Relaxed surfaces of LiCuInGaTe4 (I-4)

Miller indices refer to the conventional cell with roughly a = 6.2 Å, c = 12.2 Å. A slab's termination, or an adsorbate's site, needn't be the most stable one. Unless it was free, the lattice is the bulk crystal's, which may come from another functional.

A (110) slab (3 Cu, 3 Ga, 3 In, 3 Li and 12 Te atoms), relaxed in r2SCAN+rVV10 with the first 8 atoms held:
24
Lattice="7.5002 0 0 -2.3002 7.1387 0 0 0 25.5741" pbc="T T F"
Te 2.54 0.944 11.586
Li 0 0 11.729
Ga 2.6 3.569 11.729
Te 5.08 4.431 11.873
In 3.75 0 13.937
Cu -1.15 3.569 13.937
Te 1.305 4.335 13.886
Te 6.374 0.998 13.988
Te 2.64 0.762 7.116
Te 5.295 4.479 7.145
Li 2.78 3.416 7.591
Ga -1.824 6.926 7.875
Cu 3.579 0.038 9.389
Te 6.138 0.704 9.46
In 6.351 3.502 9.543
Te 1.436 4.587 9.607
Te 5.05 4.495 15.948
Ga 5.196 7.114 16.152
Te 2.455 0.918 16.259
Li 2.465 3.704 16.365
Cu 1.691 6.737 17.737
In -0.745 3.368 17.816
Te 6.239 0.665 18.349
Te 1.478 4.504 18.805

A (101) slab (3 Cu, 3 Ga, 3 In, 3 Li and 12 Te atoms), relaxed in r2SCAN+rVV10 with the first 10 atoms held:
24
Lattice="6.245 0 0 -3.1225 6.8193 0 0 0 30.3514" pbc="T T F"
Te -1.424 5.976 12.078
Li 3.123 3.96 12.722
Te 4.618 1.851 13.546
Cu 0 6.654 14.11
Te 1.424 4.606 14.737
Ga 0 2.53 15.498
Te 1.627 0.547 16.078
In 3.123 5.225 16.886
Te -1.424 3.116 17.63
Li 3.123 1.1 18.274
Te -1.289 4.574 7.742
Li 2.315 5.083 7.962
Te 4.571 0.598 9.127
Cu 3.594 2.935 9.09
Ga -0.144 5.429 9.878
Te 1.597 3.447 10.539
In -0.002 1.241 11.303
Te 1.529 5.803 19.11
Cu -0.085 3.87 19.727
Te 1.347 1.765 20.224
Ga 3.14 6.428 21.11
In 3.561 2.217 21.804
Te -1.351 4.617 21.839
Te 4.804 0.216 23.162

A (102) slab (5 Cu, 5 Ga, 5 In, 5 Li and 20 Te atoms), relaxed in r2SCAN+rVV10 with the first 8 atoms held:
40
Lattice="6.245 0 0 0 17.4072 0 0 0 23.2313" pbc="T T F"
Te 1.627 2.158 11.52
Te 1.424 6.433 11.544
Ga 0 4.223 11.603
Cu 0 8.574 11.603
Li 0 12.926 11.603
Te 1.699 15.042 11.635
In 0 17.278 11.603
Te 1.496 10.664 11.711
Te 1.986 2.139 6.927
Te 1.535 6.593 6.949
Te 1.524 10.8 7.104
Te 1.746 15.031 7.162
Li 0.429 17.362 7.551
In 0.48 4.145 7.817
Ga 0.37 8.653 7.906
Cu 0.501 12.973 7.852
Cu 2.942 2.035 9.311
Li 3.059 6.386 9.305
Ga 3.075 15.202 9.317
Te 4.551 17.388 9.347
In 3.129 10.943 9.428
Te 4.78 13.144 9.387
Te 4.584 4.127 9.539
Te 4.688 8.566 9.563
Te 4.455 12.931 13.638
Te 4.775 8.565 13.726
Te 4.835 4.106 13.8
Ga 3.162 10.592 13.771
In 3.031 6.294 13.906
Cu 2.994 15.055 13.871
Te 4.563 17.137 13.869
Li 2.997 2.078 13.977
In 0.413 12.903 15.268
Cu 0.542 4.132 15.414
Ga 0.373 17.34 15.412
Li 0.319 8.343 15.791
Te 1.835 10.689 16.036
Te 1.682 15.186 16.109
Te 1.484 1.973 16.29
Te 1.767 6.146 16.301
